Relaxed structures: Ag3BiSe4

In Ag3BiSe4, one Se atom in 16 (site 1 of 3) was replaced by Cl or As. All runs used one cell of 32 atoms, in which the atoms and the lattice relaxed.

Cl substituting for Se (site 1 of 3) in Ag3BiSe4 (Pmn21), 1 in 16, relaxed in r2SCAN:
32
Lattice="0 7.5138 -6.9795 0 -7.6603 -7.1315 -8.4513 -0.0733 -7.0555" pbc="T T T"
Se -4.158 1.09 -15.015
Se -6.423 -2.692 -14.88
Ag -6.285 -5.208 -13.975
Bi -4.224 -1.4 -14.029
Ag -6.229 2.287 -13.992
Cl 0 -1.911 -11.63
Se -6.405 -4.957 -11.377
Se -6.276 2.405 -11.359
Se -4.158 -1.363 -11.349
Se -2.046 2.63 -11.301
Se -4.293 6.224 -11.273
Ag -4.37 -6.421 -10.693
Bi 0 1.017 -10.584
Ag -4.081 1.166 -10.617
Ag -2.213 -2.775 -10.403
Ag -6.354 -2.488 -10.448
Ag -2.098 5.099 -10.372
Ag -6.239 4.812 -10.327
Se -4.293 1.164 -7.96
Se -6.33 -2.725 -7.855
Se 0 1.414 -7.904
Se 0 -6.354 -7.828
Se -2.029 -2.619 -7.824
Se -2.122 4.862 -7.779
Ag 0 6.26 -7.18
Ag 0 -1.075 -7.109
Bi -4.227 -1.327 -6.974
Ag -2.166 -5.134 -6.92
Ag -2.222 2.36 -6.936
Se 0 -1.238 -4.433
Se -2.175 2.478 -4.304
Bi 0 1.221 -3.405

Cl substituting for Se (site 1 of 3) in Ag3BiSe4 (Pmn21), 1 in 16, relaxed in PBEsol:
32
Lattice="0 7.4083 -6.9286 0 -7.5345 -7.0599 -8.339 -0.0631 -6.9942" pbc="T T T"
Se -4.077 1.178 -14.885
Se -6.394 -2.691 -14.798
Bi -4.191 -1.353 -13.898
Ag -6.16 2.313 -13.939
Ag -6.218 -5.091 -13.81
Cl 0 -1.88 -11.494
Se -6.171 2.379 -11.355
Se -6.26 -4.862 -11.25
Se -4.079 -1.318 -11.176
Se -2.079 2.609 -11.184
Se -4.26 6.153 -11.111
Ag -4.253 -6.313 -10.542
Bi 0 1.003 -10.523
Ag -4.086 1.159 -10.477
Ag -6.268 -2.408 -10.389
Ag -2.177 -2.773 -10.329
Ag -6.162 4.698 -10.263
Ag -2.071 5.063 -10.324
Se -4.262 1.241 -7.89
Se -6.295 -2.644 -7.831
Se -1.945 -2.628 -7.803
Se 0 1.353 -7.823
Se -2.044 4.827 -7.766
Se 0 -6.268 -7.591
Ag 0 -1.092 -7.067
Ag 0 6.177 -7.031
Bi -4.148 -1.29 -6.903
Ag -2.179 2.376 -6.945
Ag -2.122 -5.028 -6.815
Se 0 -1.273 -4.459
Se -2.168 2.442 -4.361
Bi 0 1.189 -3.329

As substituting for Se (site 1 of 3) in Ag3BiSe4 (Pmn21), 1 in 16, relaxed in r2SCAN:
32
Lattice="0 7.4037 -7.0882 0 -7.4841 -7.1721 -8.4864 -0.0402 -7.1301" pbc="T T T"
Se -6.469 -2.65 -15.166
Se -4.11 1.143 -15.102
Ag -6.279 2.299 -14.284
Bi -4.253 -1.377 -14.184
Ag -6.476 -5.03 -14.107
As 0 -1.506 -11.564
Se -6.347 2.482 -11.647
Se -6.356 -4.888 -11.485
Se -4.159 -1.199 -11.457
Se -2.13 2.556 -11.443
Se -4.328 6.245 -11.415
Bi 0 1.126 -10.666
Ag -4.208 -6.164 -10.63
Ag -2.101 -2.576 -10.649
Ag -6.328 -2.39 -10.636
Ag -4.279 1.28 -10.589
Ag -6.385 4.868 -10.607
Ag -2.158 5.054 -10.594
Se -6.414 -2.623 -8.005
Se -2.017 -2.61 -8.035
Se -4.377 1.183 -7.972
Se 0 1.21 -8
Se -2.072 4.821 -7.963
Se 0 -6.448 -7.725
Ag -2.208 2.34 -7.154
Bi -4.234 -1.336 -7.054
Ag -2.01 -4.99 -6.977
Ag 0 -1.237 -7.023
Ag 0 5.98 -6.887
Se -2.14 2.522 -4.517
Se 0 -1.152 -4.41
Bi 0 1.31 -3.347

As substituting for Se (site 1 of 3) in Ag3BiSe4 (Pmn21), 1 in 16, relaxed in PBEsol:
32
Lattice="0 7.3011 -7.0121 0 -7.37 -7.0842 -8.3842 -0.0345 -7.0482" pbc="T T T"
Se -6.505 -2.636 -15.023
Se -4.036 1.176 -14.952
Ag -6.194 2.252 -14.132
Bi -4.246 -1.363 -14.021
Ag -6.371 -4.94 -13.921
Se -6.254 2.452 -11.552
As 0 -1.534 -11.486
Se -6.234 -4.769 -11.354
Se -4.085 -1.154 -11.268
Se -2.151 2.567 -11.318
Se -4.299 6.181 -11.232
Bi 0 1.115 -10.582
Ag -4.149 -6.049 -10.51
Ag -2.072 -2.549 -10.523
Ag -6.236 -2.317 -10.511
Ag -4.235 1.286 -10.474
Ag -6.312 4.787 -10.487
Ag -2.148 5.019 -10.475
Se -1.879 -2.602 -7.975
Se -6.341 -2.611 -7.935
Se -4.348 1.21 -7.904
Se 0 1.208 -7.891
Se -2.043 4.725 -7.899
Se 0 -6.355 -7.473
Ag -2.19 2.286 -7.084
Bi -4.138 -1.328 -6.973
Ag -2.014 -4.906 -6.873
Ag 0 -1.16 -6.904
Ag 0 5.86 -6.882
Se -2.13 2.486 -4.504
Se 0 -1.154 -4.35
Bi 0 1.312 -3.249
